Relaxed structures: I-42m Cu2ZnGeSe4(103) on P63/mmc K3P(10-10)

2 cells of Cu2ZnGeSe4(103) on 2 of K3P(10-10), with [010] along [1-210]; the film is strained by +1.4% and −0.6% in the plane and −0.5% along its normal. The learned potential PET-MAD placed the film on the substrate, for up to three pairs of terminations. DFT then relaxed up to 6 Å on each side of the interface, with the rest of the substrate held and the rest of the film rigid, and the same atoms of each slab alone.

The interface (32 Cu, 16 Ge, 60 K, 20 P, 64 Se and 16 Zn atoms), relaxed in r2SCAN+rVV10:
208
Lattice="5.6418 0 0 0 19.934 0 0 0 64" pbc="T T F"
K 2.826 7.478 7.726
K 2.826 17.445 7.726
K 5.637 4.244 9.245
K 5.637 14.211 9.245
K 5.64 0.736 9.254
K 5.64 10.703 9.254
P 5.631 7.471 9.496
P 5.631 17.438 9.496
P 2.815 2.488 10.874
P 2.815 12.455 10.874
K 2.814 5.769 11.045
K 2.814 15.737 11.045
K 2.818 9.175 11.052
K 2.818 19.142 11.052
K 5.638 2.49 12.545
K 5.638 12.457 12.545
K 0 7.466 12.71
K 0 17.433 12.71
K 2.821 0.808 14.28
K 2.821 4.175 14.28
P 2.821 7.475 14.28
K 2.821 10.775 14.28
K 2.821 14.142 14.28
P 2.821 17.442 14.28
P 0 2.492 15.908
K 0 5.792 15.908
K 0 9.159 15.908
P 0 12.459 15.908
K 0 15.759 15.908
K 0 19.126 15.908
K 2.821 2.492 17.537
K 2.821 7.475 17.537
K 2.821 12.459 17.537
K 2.821 17.442 17.537
K 0 0.808 19.166
K 0 4.175 19.166
P 0 7.475 19.166
K 0 10.775 19.166
K 0 14.142 19.166
P 0 17.442 19.166
P 2.821 2.492 20.794
K 2.821 5.792 20.794
K 2.821 9.159 20.794
P 2.821 12.459 20.794
K 2.821 15.759 20.794
K 2.821 19.126 20.794
K 0 2.492 22.423
K 0 7.475 22.423
K 0 12.459 22.423
K 0 17.442 22.423
K 2.821 0.808 24.051
K 2.821 4.175 24.051
P 2.821 7.475 24.051
K 2.821 10.775 24.051
K 2.821 14.142 24.051
P 2.821 17.442 24.051
P 0 2.492 25.68
K 0 5.792 25.68
K 0 9.159 25.68
P 0 12.459 25.68
K 0 15.759 25.68
K 0 19.126 25.68
K 2.968 7.485 27.247
K 2.754 12.222 27.215
K 2.612 16.976 27.329
K 3.658 1.589 27.812
K 1.319 4.333 28.316
P 0.199 7.442 28.866
P 5.256 16.983 28.898
K 5.268 13.826 29.061
K 5.608 10.597 29.615
K 1.415 19.17 29.897
P 0.298 2.137 30.202
K 3.128 8.746 30.249
P 2.605 12.04 30.276
K 2.095 15.244 30.834
K 4.761 5.191 30.945
K 3.328 1.711 31.36
K 4.533 17.507 32.175
Se 4.812 14.105 32.346
Ge 0.571 2.285 32.447
K 1.105 7.749 32.377
Ge 3.337 12.18 32.364
Se 1.937 4.334 32.484
Se 4.656 10.161 32.9
Se 1.635 0.066 33.103
Se 1.966 16.265 33.988
Se 4.655 6.339 34.107
Cu 3.718 8.507 34.213
Zn 0.492 14.225 34.341
Se 4.694 2.353 34.53
Zn 3.25 4.339 34.49
Se 1.966 12.29 34.527
Cu 0.897 18.279 34.461
Cu 3.147 0.519 34.881
Cu 0.344 10.523 34.851
Se 1.768 8.66 35.503
Se 4.541 18.581 35.553
Ge 3.334 16.528 35.939
Ge 0.503 6.626 35.963
Se 4.681 14.597 36.33
Se 1.771 4.635 36.408
Cu 0.344 2.694 36.521
Cu 3.208 12.699 36.523
Se 1.919 0.93 36.938
Se 4.755 10.906 36.926
Zn 3.333 8.982 37.417
Zn 0.516 18.911 37.421
Se 4.699 6.964 37.849
Se 1.899 16.897 37.834
Cu 3.305 5.067 38.155
Cu 0.484 15.034 38.155
Se 4.676 3.144 38.482
Se 1.855 13.111 38.482
Ge 3.293 1.222 38.924
Ge 0.472 11.189 38.924
Se 1.861 9.273 39.369
Se 4.682 19.24 39.369
Cu 0.482 7.352 39.7
Cu 3.303 17.319 39.7
Se 1.917 5.479 40.05
Se 4.737 15.446 40.05
Zn 0.468 3.523 40.457
Zn 3.289 13.49 40.457
Se 1.92 1.57 40.874
Se 4.741 11.537 40.874
Cu 3.305 9.664 41.228
Cu 0.484 19.631 41.228
Se 4.676 7.741 41.555
Se 1.855 17.708 41.555
Ge 3.293 5.819 41.997
Ge 0.472 15.786 41.997
Se 4.682 3.903 42.442
Se 1.861 13.87 42.442
Cu 3.303 1.981 42.773
Cu 0.482 11.948 42.773
Se 4.737 0.108 43.123
Se 1.917 10.075 43.123
Zn 0.468 8.12 43.53
Zn 3.289 18.087 43.53
Se 1.92 6.166 43.947
Se 4.741 16.134 43.947
Cu 0.484 4.294 44.301
Cu 3.305 14.261 44.301
Se 1.855 2.37 44.628
Se 4.676 12.337 44.628
Ge 0.472 0.448 45.07
Ge 3.293 10.415 45.07
Se 4.682 8.5 45.515
Se 1.861 18.467 45.515
Cu 3.303 6.578 45.846
Cu 0.482 16.545 45.846
Se 4.737 4.705 46.196
Se 1.917 14.672 46.196
Zn 3.289 2.749 46.603
Zn 0.468 12.716 46.603
Se 4.741 0.796 47.02
Se 1.92 10.763 47.02
Cu 0.484 8.891 47.374
Cu 3.305 18.858 47.374
Se 1.855 6.967 47.701
Se 4.676 16.934 47.701
Ge 0.472 5.045 48.143
Ge 3.293 15.012 48.143
Se 1.861 3.129 48.588
Se 4.682 13.096 48.588
Cu 0.482 1.208 48.919
Cu 3.303 11.175 48.919
Se 4.737 9.302 49.269
Se 1.917 19.269 49.269
Zn 3.289 7.346 49.676
Zn 0.468 17.313 49.676
Se 4.741 5.393 50.093
Se 1.92 15.36 50.093
Cu 3.305 3.52 50.447
Cu 0.484 13.487 50.447
Se 4.676 1.597 50.774
Se 1.855 11.564 50.774
Ge 0.472 9.642 51.217
Ge 3.293 19.609 51.217
Se 1.862 7.726 51.648
Se 4.683 17.693 51.648
Cu 0.45 5.837 52.039
Cu 3.271 15.804 52.039
Se 1.912 3.955 52.342
Se 4.733 13.922 52.342
Zn 0.511 1.964 52.742
Zn 3.332 11.931 52.742
Se 4.641 9.877 53.109
Se 1.821 19.844 53.109
Cu 2.958 8.107 53.753
Cu 0.137 18.074 53.753
Se 4.632 6.246 53.877
Se 1.811 16.213 53.877
Ge 3.374 4.226 54.258
Ge 0.553 14.193 54.258
Se 4.552 2.144 54.638
Cu 0.772 9.83 54.589
Se 1.731 12.111 54.638
Cu 3.593 19.797 54.589
Zn 0.969 6.57 55.308
Zn 3.79 16.537 55.308
Cu 0.594 3.224 55.624
Cu 3.414 13.191 55.624
Se 2.072 8.538 55.907
Se 4.893 18.505 55.907
Se 2.184 4.641 56.283
Se 5.005 14.608 56.283

The strained slab of I-42m Cu2ZnGeSe4(103) alone (32 Cu, 16 Ge, 64 Se and 16 Zn atoms), relaxed in r2SCAN+rVV10:
128
Lattice="5.6418 0 0 0 19.934 0 0 0 38.4" pbc="T T F"
Se 1.883 3.895 7.281
Se 4.703 13.864 7.281
Se 1.799 0.028 7.809
Se 4.62 9.995 7.809
Ge 0.922 2.104 8.276
Ge 3.743 12.072 8.276
Se 4.867 6.28 8.686
Se 2.046 16.247 8.686
Cu 3.644 8.258 8.986
Cu 0.823 18.225 8.986
Zn 3.338 4.458 9.159
Zn 0.516 14.425 9.16
Se 4.632 2.299 9.598
Se 1.811 12.266 9.598
Cu 3.074 0.432 9.786
Cu 0.253 10.399 9.787
Se 1.764 8.558 10.297
Se 4.585 18.525 10.297
Ge 0.454 6.568 10.694
Ge 3.274 16.535 10.694
Se 1.861 4.672 11.16
Se 4.682 14.64 11.16
Cu 0.456 2.752 11.428
Cu 3.277 12.72 11.427
Se 1.89 0.874 11.838
Se 4.711 10.841 11.838
Zn 3.269 8.868 12.235
Zn 0.448 18.835 12.235
Se 4.727 6.915 12.655
Se 1.906 16.882 12.655
Cu 3.302 5.041 13.01
Cu 0.481 15.008 13.01
Se 4.673 3.118 13.337
Se 1.852 13.085 13.337
Ge 3.289 1.196 13.779
Ge 0.469 11.163 13.779
Se 1.858 9.247 14.224
Se 4.678 19.214 14.224
Cu 0.479 7.326 14.555
Cu 3.3 17.293 14.555
Se 1.913 5.453 14.905
Se 4.734 15.42 14.905
Zn 0.465 3.497 15.312
Zn 3.286 13.464 15.312
Se 1.917 1.544 15.729
Se 4.738 11.511 15.729
Cu 3.302 9.638 16.083
Cu 0.481 19.605 16.083
Se 4.673 7.715 16.41
Se 1.852 17.682 16.41
Ge 3.289 5.793 16.852
Ge 0.469 15.76 16.852
Se 4.678 3.877 17.297
Se 1.858 13.844 17.297
Cu 3.3 1.955 17.628
Cu 0.479 11.922 17.628
Se 4.734 0.082 17.978
Se 1.913 10.049 17.978
Zn 0.465 8.094 18.385
Zn 3.286 18.061 18.385
Se 1.917 6.14 18.802
Se 4.738 16.108 18.802
Cu 0.481 4.268 19.156
Cu 3.302 14.235 19.156
Se 1.852 2.344 19.483
Se 4.673 12.311 19.483
Ge 0.469 0.422 19.925
Ge 3.289 10.389 19.925
Se 4.678 8.474 20.37
Se 1.858 18.441 20.37
Cu 3.3 6.552 20.701
Cu 0.479 16.519 20.701
Se 4.734 4.679 21.051
Se 1.913 14.646 21.051
Zn 3.286 2.723 21.458
Zn 0.465 12.691 21.458
Se 4.738 0.77 21.875
Se 1.917 10.737 21.875
Cu 0.481 8.865 22.229
Cu 3.302 18.832 22.229
Se 1.852 6.941 22.556
Se 4.673 16.908 22.556
Ge 0.469 5.019 22.998
Ge 3.289 14.986 22.998
Se 1.858 3.103 23.443
Se 4.678 13.07 23.443
Cu 0.479 1.182 23.774
Cu 3.3 11.149 23.774
Se 4.734 9.276 24.124
Se 1.913 19.243 24.124
Zn 3.286 7.32 24.531
Zn 0.465 17.287 24.531
Se 4.738 5.367 24.948
Se 1.917 15.334 24.948
Cu 3.302 3.494 25.302
Cu 0.481 13.461 25.302
Se 4.673 1.571 25.629
Se 1.852 11.538 25.629
Ge 0.469 9.616 26.071
Ge 3.289 19.583 26.071
Se 1.859 7.7 26.503
Se 4.68 17.667 26.503
Cu 0.447 5.811 26.894
Cu 3.268 15.778 26.894
Se 1.909 3.929 27.197
Se 4.73 13.896 27.197
Zn 0.508 1.938 27.597
Zn 3.329 11.905 27.597
Se 4.638 9.851 27.964
Se 1.817 19.818 27.964
Cu 2.955 8.081 28.608
Cu 0.134 18.048 28.608
Se 4.629 6.22 28.732
Se 1.808 16.187 28.732
Ge 3.371 4.199 29.113
Ge 0.55 14.167 29.113
Cu 0.769 9.804 29.444
Cu 3.59 19.771 29.444
Se 4.549 2.118 29.493
Se 1.728 12.085 29.493
Zn 0.966 6.544 30.163
Zn 3.787 16.511 30.163
Cu 0.59 3.198 30.479
Cu 3.411 13.165 30.479
Se 2.069 8.512 30.762
Se 4.89 18.479 30.762
Se 2.181 4.615 31.138
Se 5.002 14.582 31.138

The interface (32 Cu, 16 Ge, 60 K, 20 P, 64 Se and 16 Zn atoms), relaxed in r2SCAN+rVV10:
208
Lattice="5.6418 0 0 0 19.934 0 0 0 64" pbc="T T F"
K 2.826 7.478 7.413
K 2.826 17.445 7.413
K 5.64 0.736 8.941
K 5.637 4.244 8.932
K 5.64 10.703 8.941
K 5.637 14.211 8.932
P 5.631 7.471 9.183
P 5.631 17.438 9.183
P 2.815 2.488 10.561
P 2.815 12.455 10.561
K 2.814 5.769 10.732
K 2.818 9.175 10.739
K 2.814 15.737 10.732
K 2.818 19.142 10.739
K 5.638 2.49 12.232
K 5.638 12.457 12.232
K 0 7.466 12.397
K 0 17.433 12.397
K 2.821 0.808 13.966
K 2.821 4.175 13.966
P 2.821 7.475 13.966
K 2.821 10.775 13.966
K 2.821 14.142 13.966
P 2.821 17.442 13.966
P 0 2.492 15.595
K 0 5.792 15.595
K 0 9.159 15.595
P 0 12.459 15.595
K 0 15.759 15.595
K 0 19.126 15.595
K 2.821 2.492 17.224
K 2.821 7.475 17.224
K 2.821 12.459 17.224
K 2.821 17.442 17.224
K 0 0.808 18.852
K 0 4.175 18.852
P 0 7.475 18.852
K 0 10.775 18.852
K 0 14.142 18.852
P 0 17.442 18.852
P 2.821 2.492 20.481
K 2.821 5.792 20.481
K 2.821 9.159 20.481
P 2.821 12.459 20.481
K 2.821 15.759 20.481
K 2.821 19.126 20.481
K 0 2.492 22.11
K 0 7.475 22.11
K 0 12.459 22.11
K 0 17.442 22.11
K 2.821 0.808 23.738
K 2.821 4.175 23.738
P 2.821 7.475 23.738
K 2.821 10.775 23.738
K 2.821 14.142 23.738
P 2.821 17.442 23.738
P 0 2.492 25.367
K 0 5.792 25.367
K 0 9.159 25.367
P 0 12.459 25.367
K 0 15.759 25.367
K 0 19.126 25.367
K 2.944 12.108 26.925
K 2.706 2.098 26.985
K 2.728 7.641 27.115
K 2.91 17.654 27.137
K 5.377 3.892 28.369
K 0.266 13.807 28.446
P 5.462 7.208 28.609
P 0.173 17.084 28.561
K 5.297 0.332 29.529
K 0.505 10.412 29.475
P 3.252 12.33 29.959
K 3.266 15.655 29.979
P 2.381 2.436 30.073
K 2.334 5.74 30.133
K 3.903 8.688 31.319
K 0.781 17.731 31.736
K 5.109 3.372 31.891
Cu 2.442 1.609 32.046
Cu 3.725 12.147 32.002
K 0.854 13.441 32.331
Se 4.13 19.885 32.824
Se 1.266 9.825 32.882
Se 1.335 5.867 33.213
Se 4.021 15.87 33.154
Zn 0.366 7.869 33.967
Zn 3.298 17.953 34.075
Se 1.456 2.098 34.214
Se 4.145 12.02 34.28
Cu 3.171 14.136 34.454
Cu 0.542 4.227 34.662
Ge 5.556 0.293 34.773
Ge 2.658 10.158 34.784
Se 3.918 8.092 35.175
Cu 5.209 16.21 35.234
Se 1.133 18.111 35.157
Cu 2.443 6.13 35.318
Se 4.149 4.437 35.835
Se 1.226 14.431 35.768
Zn 2.748 2.465 36.3
Zn 5.581 12.43 36.331
Se 4.103 0.476 36.724
Se 1.256 10.41 36.738
Cu 2.682 18.499 36.948
Cu 5.466 8.497 36.95
Se 4.098 16.616 37.328
Se 1.266 6.627 37.351
Ge 5.509 4.727 37.809
Ge 2.672 14.706 37.767
Se 1.261 2.797 38.239
Se 4.082 12.764 38.239
Cu 5.524 0.875 38.57
Cu 2.703 10.842 38.57
Se 4.138 8.969 38.92
Se 1.317 18.936 38.92
Zn 2.689 7.013 39.327
Zn 5.51 16.98 39.327
Se 4.142 5.06 39.744
Se 1.321 15.027 39.744
Cu 2.705 3.188 40.098
Cu 5.526 13.155 40.098
Se 4.076 1.264 40.425
Se 1.255 11.231 40.425
Ge 5.514 9.309 40.867
Ge 2.693 19.276 40.867
Se 1.261 7.393 41.312
Se 4.082 17.36 41.312
Cu 5.524 5.472 41.643
Cu 2.703 15.439 41.643
Se 1.317 3.599 41.993
Se 4.138 13.566 41.993
Zn 5.51 1.643 42.4
Zn 2.689 11.61 42.4
Se 4.142 9.657 42.817
Se 1.321 19.624 42.817
Cu 2.705 7.784 43.171
Cu 5.526 17.751 43.171
Se 4.076 5.861 43.498
Se 1.255 15.828 43.498
Ge 2.693 3.939 43.94
Ge 5.514 13.906 43.94
Se 4.082 2.023 44.385
Se 1.261 11.99 44.385
Cu 2.703 0.102 44.716
Cu 5.524 10.069 44.716
Se 1.317 8.196 45.066
Se 4.138 18.163 45.066
Zn 5.51 6.24 45.473
Zn 2.689 16.207 45.473
Se 1.321 4.287 45.89
Se 4.142 14.254 45.89
Cu 5.526 2.414 46.244
Cu 2.705 12.381 46.244
Se 1.255 0.491 46.571
Se 4.076 10.458 46.571
Ge 2.693 8.536 47.013
Ge 5.514 18.503 47.013
Se 4.082 6.62 47.458
Se 1.261 16.587 47.458
Cu 2.703 4.699 47.789
Cu 5.524 14.666 47.789
Se 4.138 2.826 48.139
Se 1.317 12.793 48.139
Zn 2.689 0.87 48.546
Zn 5.51 10.837 48.546
Se 1.321 8.884 48.963
Se 4.142 18.851 48.963
Cu 5.526 7.011 49.317
Cu 2.705 16.978 49.317
Se 1.255 5.088 49.644
Se 4.076 15.055 49.644
Ge 5.514 3.166 50.087
Ge 2.693 13.133 50.087
Se 1.261 1.25 50.531
Se 4.082 11.217 50.531
Cu 2.703 9.296 50.862
Cu 5.524 19.262 50.862
Se 4.138 7.422 51.212
Se 1.317 17.39 51.212
Zn 2.681 5.471 51.629
Zn 5.502 15.438 51.629
Se 4.113 3.493 52.027
Se 1.292 13.46 52.027
Cu 2.684 1.609 52.433
Cu 5.505 11.576 52.433
Se 1.27 9.664 52.722
Se 4.091 19.631 52.722
Ge 5.514 7.764 53.174
Ge 2.693 17.731 53.174
Se 1.177 5.773 53.555
Se 3.997 15.74 53.555
Cu 5.295 3.935 54.074
Cu 2.474 13.902 54.074
Se 1.23 2.066 54.293
Se 4.051 12.033 54.293
Zn 2.761 9.888 54.721
Zn 5.582 19.855 54.721
Cu 3.058 6.055 54.869
Cu 0.238 16.022 54.869
Se 4.277 8.034 55.172
Se 1.456 18.001 55.172
Ge 3.16 2.255 55.62
Ge 0.339 12.222 55.62
Se 4.029 4.328 56.077
Se 1.208 14.295 56.077
Se 4.104 0.451 56.606
Se 1.283 10.418 56.606

The strained slab of I-42m Cu2ZnGeSe4(103) alone (32 Cu, 16 Ge, 64 Se and 16 Zn atoms), relaxed in r2SCAN+rVV10:
128
Lattice="5.6418 0 0 0 19.934 0 0 0 38.4" pbc="T T F"
Se 1.593 9.723 7.267
Se 4.413 19.69 7.267
Se 1.491 5.844 7.641
Se 4.311 15.811 7.641
Cu 2.826 1.192 7.895
Cu 0.005 11.158 7.895
Zn 0.376 7.801 8.256
Zn 3.197 17.768 8.256
Se 1.141 2.271 8.882
Se 3.962 12.239 8.882
Cu 0.188 4.549 8.953
Cu 3.008 14.516 8.953
Ge 5.619 0.18 9.292
Ge 2.798 10.147 9.292
Se 4.054 8.121 9.69
Se 1.233 18.088 9.69
Cu 2.394 6.261 9.788
Cu 5.215 16.228 9.788
Se 4.055 4.492 10.418
Se 1.234 14.459 10.418
Zn 2.733 2.44 10.797
Zn 5.554 12.407 10.797
Se 4.153 0.451 11.203
Se 1.332 10.418 11.203
Cu 5.517 8.538 11.527
Cu 2.696 18.505 11.527
Se 1.282 6.64 11.883
Se 4.103 16.607 11.883
Ge 5.52 4.734 12.327
Ge 2.699 14.701 12.327
Se 1.275 2.8 12.773
Se 4.096 12.767 12.773
Cu 5.539 0.878 13.103
Cu 2.718 10.845 13.103
Se 4.152 8.972 13.454
Se 1.331 18.939 13.454
Zn 2.703 7.016 13.861
Zn 5.524 16.983 13.861
Se 4.156 5.063 14.277
Se 1.335 15.03 14.277
Cu 2.72 3.191 14.632
Cu 5.541 13.158 14.632
Se 4.09 1.267 14.959
Se 1.269 11.234 14.959
Ge 5.528 9.312 15.401
Ge 2.707 19.279 15.401
Se 1.275 7.396 15.846
Se 4.096 17.363 15.846
Cu 5.539 5.475 16.176
Cu 2.718 15.442 16.176
Se 1.331 3.602 16.527
Se 4.152 13.569 16.527
Zn 5.524 1.646 16.934
Zn 2.703 11.613 16.934
Se 4.156 9.66 17.351
Se 1.335 19.627 17.351
Cu 2.72 7.787 17.705
Cu 5.541 17.754 17.705
Se 4.09 5.864 18.032
Se 1.269 15.831 18.032
Ge 2.707 3.942 18.474
Ge 5.528 13.909 18.474
Se 4.096 2.026 18.919
Se 1.275 11.993 18.919
Cu 2.718 0.105 19.249
Cu 5.539 10.072 19.249
Se 1.331 8.199 19.6
Se 4.152 18.166 19.6
Zn 5.524 6.243 20.007
Zn 2.703 16.21 20.007
Se 1.335 4.29 20.424
Se 4.156 14.257 20.424
Cu 5.541 2.417 20.778
Cu 2.72 12.384 20.778
Se 1.269 0.494 21.105
Se 4.09 10.461 21.105
Ge 2.707 8.539 21.547
Ge 5.528 18.506 21.547
Se 4.096 6.623 21.992
Se 1.275 16.59 21.992
Cu 2.718 4.702 22.322
Cu 5.539 14.669 22.322
Se 4.152 2.829 22.673
Se 1.331 12.796 22.673
Zn 2.703 0.873 23.08
Zn 5.524 10.84 23.08
Se 1.335 8.887 23.497
Se 4.156 18.854 23.497
Cu 5.541 7.014 23.851
Cu 2.72 16.981 23.851
Se 1.269 5.091 24.177
Se 4.09 15.058 24.177
Ge 5.528 3.169 24.62
Ge 2.707 13.136 24.62
Se 1.275 1.253 25.065
Se 4.096 11.22 25.065
Cu 2.718 9.299 25.395
Cu 5.539 19.265 25.395
Se 4.152 7.425 25.746
Se 1.331 17.392 25.746
Zn 2.695 5.474 26.163
Zn 5.516 15.441 26.163
Se 4.127 3.496 26.561
Se 1.306 13.463 26.561
Cu 2.699 1.612 26.967
Cu 5.52 11.579 26.967
Se 1.285 9.667 27.255
Se 4.106 19.634 27.255
Ge 5.528 7.767 27.707
Ge 2.707 17.734 27.707
Se 1.191 5.776 28.088
Se 4.012 15.743 28.088
Cu 5.31 3.938 28.608
Cu 2.489 13.905 28.608
Se 1.244 2.069 28.827
Se 4.065 12.036 28.827
Zn 2.776 9.891 29.255
Zn 5.596 19.858 29.255
Cu 3.073 6.058 29.403
Cu 0.252 16.025 29.403
Se 4.291 8.037 29.706
Se 1.47 18.004 29.706
Ge 3.174 2.258 30.154
Ge 0.353 12.225 30.154
Se 4.044 4.331 30.611
Se 1.223 14.298 30.611
Se 4.118 0.454 31.14
Se 1.297 10.421 31.14
